Relaxed structures: I4/mmm Pt2Si(112) on P63/m Si3N4(10-10)

4 cells of Pt2Si(112) on 4 of Si3N4(10-10), with [11-1] along [1-213]; the film is strained by −0.2% and −2.7% in the plane and +1.3% along its normal. The learned potential PET-MAD placed the film on the substrate, for up to three pairs of terminations. DFT then relaxed up to 6 Å on each side of the interface, with the rest of the substrate held and the rest of the film rigid, and the same atoms of each slab alone.

The interface (96 N, 48 Pt and 96 Si atoms), relaxed in r2SCAN+rVV10:
240
Lattice="2.9027 7.5971 0 -8.7082 7.5971 0 0 0 44.8" pbc="T T F"
N -3.626 3.792 7.205
N -0.723 3.792 7.205
N -6.529 11.389 7.205
N -3.626 11.389 7.205
N -6.533 6.566 7.322
N -3.63 6.566 7.322
N -0.727 6.566 7.322
N 2.176 6.566 7.322
Si -7.984 7.366 7.384
Si -5.082 7.366 7.384
Si -2.179 7.366 7.384
Si 0.724 7.366 7.384
N -7.983 8.987 7.506
N -5.08 8.987 7.506
N -2.178 8.987 7.506
N 0.725 8.987 7.506
Si -0.726 2.332 7.911
Si -6.531 9.929 7.911
Si -3.629 9.929 7.911
Si -0.726 9.929 7.911
Si -3.628 5.009 8.278
Si -0.725 5.009 8.278
Si -6.53 12.606 8.278
Si -3.628 12.606 8.278
N -5.079 5.274 9.233
N -2.177 5.274 9.233
N 0.726 5.274 9.233
N -5.079 12.871 9.233
N -0.725 2.349 9.667
N -6.531 9.946 9.667
N -3.628 9.946 9.667
N -0.725 9.946 9.667
Si -2.177 2.409 10.61
Si 0.726 2.409 10.61
Si -5.079 10.006 10.61
Si -2.177 10.006 10.61
Si -5.081 5.399 10.97
Si -2.179 5.399 10.97
Si 0.724 5.399 10.97
Si -5.081 12.996 10.97
N -6.533 6.233 11.412
N -3.63 6.233 11.412
N -0.728 6.233 11.412
N 2.175 6.233 11.412
N -2.177 3.803 11.634
N 0.725 3.803 11.634
N -7.983 8.612 11.628
N -5.08 8.612 11.628
N -2.177 8.612 11.628
N 0.725 8.612 11.628
N -5.08 11.4 11.634
N -2.177 11.4 11.634
Si -6.531 7.812 12.121
Si -3.628 7.812 12.121
Si -0.726 7.812 12.121
Si 2.177 7.812 12.121
Si -2.177 3.583 13.357
Si 0.726 3.583 13.357
Si -5.08 11.18 13.357
Si -2.177 11.18 13.357
N -6.531 7.597 13.835
N -3.628 7.597 13.835
N -0.726 7.597 13.835
N 2.177 7.597 13.835
N -0.726 2.776 13.856
N -6.531 10.373 13.856
N -3.628 10.373 13.856
N -0.726 10.373 13.856
N -5.08 5.169 14.057
N -2.177 5.169 14.057
N 0.726 5.169 14.057
N -5.08 12.766 14.057
Si -6.531 6.005 14.506
Si -3.628 6.005 14.506
Si -0.726 6.005 14.506
Si 2.177 6.005 14.506
Si -0.726 1.377 14.879
Si -6.531 8.974 14.879
Si -3.628 8.974 14.879
Si -0.726 8.974 14.879
N -7.983 9.003 15.827
N -5.08 9.003 15.827
N -2.177 9.003 15.827
N 0.726 9.003 15.827
N -6.531 6.191 16.229
N -3.628 6.191 16.229
N -0.726 6.191 16.229
N 2.177 6.191 16.229
Si -5.08 6.22 17.178
Si -2.177 6.22 17.178
Si 0.726 6.22 17.178
Si -5.08 13.817 17.178
Si -7.983 9.189 17.551
Si -5.08 9.189 17.551
Si -2.177 9.189 17.551
Si 0.726 9.189 17.551
N -0.726 2.428 18
N -6.531 10.025 18
N -3.628 10.025 18
N -0.726 10.025 18
N -5.08 4.821 18.201
N -2.177 4.821 18.201
N 0.726 4.821 18.201
N -7.983 7.597 18.221
N -5.08 7.597 18.221
N -2.177 7.597 18.221
N 0.726 7.597 18.221
N -5.08 12.418 18.201
Si -3.628 4.014 18.7
Si -0.726 4.014 18.7
Si -6.531 11.611 18.7
Si -3.628 11.611 18.7
Si -7.983 7.382 19.936
Si -5.08 7.382 19.936
Si -2.177 7.382 19.936
Si 0.726 7.382 19.936
N -3.634 3.788 20.405
N -0.714 3.801 20.398
N -6.532 6.57 20.433
N -3.63 6.569 20.425
N -0.724 6.574 20.43
N 2.179 6.574 20.431
N -6.526 11.4 20.408
N -3.638 11.391 20.419
N -7.975 8.971 20.626
N -5.073 8.965 20.636
N -2.183 8.963 20.637
N 0.721 8.97 20.631
Si -0.722 2.21 21.064
Si -6.52 9.808 21.084
Si -3.627 9.801 21.113
Si -0.738 9.799 21.09
Si -3.639 5.166 21.443
Si -0.708 5.17 21.451
Si -6.523 12.771 21.464
Si -3.637 12.769 21.468
N -5.084 5.182 22.399
N -2.176 5.176 22.365
N 0.741 5.212 22.41
N -5.085 12.808 22.431
N -0.724 2.447 22.766
N -6.505 10.033 22.791
N -3.618 9.979 22.839
N -0.758 9.994 22.812
Si -2.178 2.432 23.699
Si 0.736 2.467 23.721
Si -2.183 10.017 23.829
Si -5.078 10.056 23.792
Si -5.079 5.296 24.135
Si -2.168 5.354 24.071
Si 0.741 5.329 24.157
Si -5.091 12.925 24.18
N -3.62 6.183 24.478
N -0.729 6.193 24.502
N -7.974 8.533 24.521
N -6.52 6.167 24.58
N 0.728 8.545 24.568
N 2.176 6.188 24.687
N -5.072 8.569 24.7
N -2.144 3.781 24.78
N 0.719 3.768 24.801
N -2.18 8.56 24.844
N -5.094 11.375 24.867
N -2.151 11.358 24.854
Si -6.556 7.792 25.136
Si -3.647 7.721 25.221
Si -0.686 7.761 25.172
Si 2.196 7.842 25.175
Si -1.782 3.712 26.463
Pt 0.538 3.633 26.867
Pt -2.198 11.395 26.929
Pt -5.305 11.448 26.97
Pt -0.689 1.098 27.391
Pt -4.197 6.952 27.409
Si -3.524 13.118 27.435
Si 0.092 7.466 27.468
Pt -6.799 7.813 27.48
Pt -1.599 5.754 27.642
Si -4.875 9.244 27.559
Pt -0.171 9.806 27.672
Si -6.974 12.078 28.77
Si -1.844 10.318 29.255
Pt -5.098 5.082 29.448
Pt 1.349 6.758 29.396
Pt -4.881 13.372 29.373
Pt -0.066 2.988 29.464
Si -3.036 6.406 29.47
Pt -1.136 7.893 29.51
Si -8.256 8.228 29.46
Pt -3.652 8.801 29.528
Pt -6.213 9.816 29.453
Pt -2.579 4.04 29.559
Pt 0.68 4.941 31.436
Pt -6.962 7.805 31.436
Si -3.549 13.033 31.434
Pt -0.805 1.146 31.481
Si -1.304 3.533 31.476
Pt -1.859 5.928 31.515
Pt -4.425 6.866 31.49
Si 0.142 7.319 31.459
Si -4.976 9.276 31.477
Pt -0.438 9.736 31.475
Pt -2.951 10.698 31.455
Pt -5.528 11.625 31.468
Pt -0.07 3.059 33.495
Pt -2.607 4.003 33.495
Pt -5.149 4.959 33.495
Si -3.15 6.382 33.505
Pt 1.382 6.858 33.495
Pt -1.155 7.801 33.495
Si -8.23 8.281 33.505
Pt -3.698 8.757 33.495
Pt -6.235 9.701 33.495
Si -1.699 10.181 33.505
Si -6.779 12.08 33.505
Pt -4.784 13.499 33.495
Pt -0.823 1.085 35.521
Pt 0.628 4.883 35.521
Pt -1.907 5.836 35.522
Pt -4.451 6.783 35.521
Pt -6.987 7.735 35.522
Pt -0.455 9.634 35.522
Pt -3 10.581 35.521
Pt -5.535 11.533 35.522
Si -1.362 3.465 35.571
Si 0.089 7.264 35.571
Si -4.991 9.163 35.571
Si -3.539 12.961 35.571
Pt -0.087 2.949 37.509
Pt -2.659 3.898 37.516
Pt -5.166 4.848 37.509
Pt 1.365 6.748 37.509
Pt -1.207 7.697 37.516
Pt -3.715 8.647 37.509
Pt -6.287 9.596 37.516
Pt -4.836 13.395 37.516
Si -3.188 6.276 37.617
Si -8.267 8.175 37.617
Si -1.736 10.075 37.617
Si -6.816 11.974 37.617

The strained slab of I4/mmm Pt2Si(112) alone (48 Pt and 24 Si atoms), relaxed in r2SCAN+rVV10:
72
Lattice="2.9027 7.5971 0 -8.7082 7.5971 0 0 0 24" pbc="T T F"
Si -1.309 3.585 6.873
Si 0.142 7.384 6.873
Si -4.938 9.283 6.873
Si -3.486 13.082 6.873
Pt -0.795 1.214 6.992
Pt 0.657 5.012 6.992
Pt -1.828 5.954 6.989
Pt -4.423 6.911 6.992
Pt -6.908 7.853 6.988
Pt -0.376 9.753 6.989
Pt -2.972 10.71 6.992
Pt -5.456 11.652 6.988
Si -3.13 6.415 8.929
Si -8.209 8.314 8.929
Si -1.678 10.213 8.929
Si -6.758 12.113 8.929
Pt -0.043 3.088 8.968
Pt -2.59 4.045 8.966
Pt -5.123 4.987 8.968
Pt 1.408 6.887 8.968
Pt -1.138 7.844 8.966
Pt -3.672 8.786 8.968
Pt -6.218 9.743 8.966
Pt -4.767 13.542 8.966
Pt -0.782 1.156 10.991
Si -1.33 3.534 10.968
Pt 0.67 4.954 10.991
Pt -1.875 5.91 10.988
Pt -4.41 6.854 10.991
Si 0.121 7.332 10.968
Pt -6.955 7.81 10.989
Si -4.959 9.231 10.968
Pt -0.424 9.709 10.988
Pt -2.959 10.652 10.991
Pt -5.504 11.608 10.989
Si -3.507 13.03 10.968
Pt -0.075 3.023 13.019
Pt -2.611 3.967 13.018
Pt -5.154 4.923 13.019
Si -3.155 6.346 13.028
Pt 1.377 6.822 13.019
Pt -1.16 7.765 13.018
Si -8.235 8.245 13.028
Pt -3.703 8.721 13.019
Pt -6.24 9.665 13.018
Si -1.704 10.144 13.028
Si -6.784 12.044 13.028
Pt -4.788 13.463 13.018
Pt -0.828 1.049 15.044
Pt 0.624 4.847 15.044
Pt -1.912 5.8 15.046
Pt -4.456 6.747 15.044
Pt -6.991 7.699 15.046
Pt -0.46 9.598 15.046
Pt -3.005 10.545 15.044
Pt -5.54 11.497 15.046
Si -1.367 3.429 15.095
Si 0.084 7.228 15.095
Si -4.996 9.127 15.095
Si -3.544 12.925 15.095
Pt -0.091 2.913 17.033
Pt -2.664 3.862 17.04
Pt -5.171 4.812 17.033
Pt 1.36 6.711 17.033
Pt -1.212 7.661 17.04
Pt -3.72 8.611 17.033
Pt -6.292 9.56 17.04
Pt -4.841 13.359 17.04
Si -3.192 6.24 17.141
Si -8.272 8.139 17.141
Si -1.741 10.039 17.141
Si -6.821 11.938 17.141
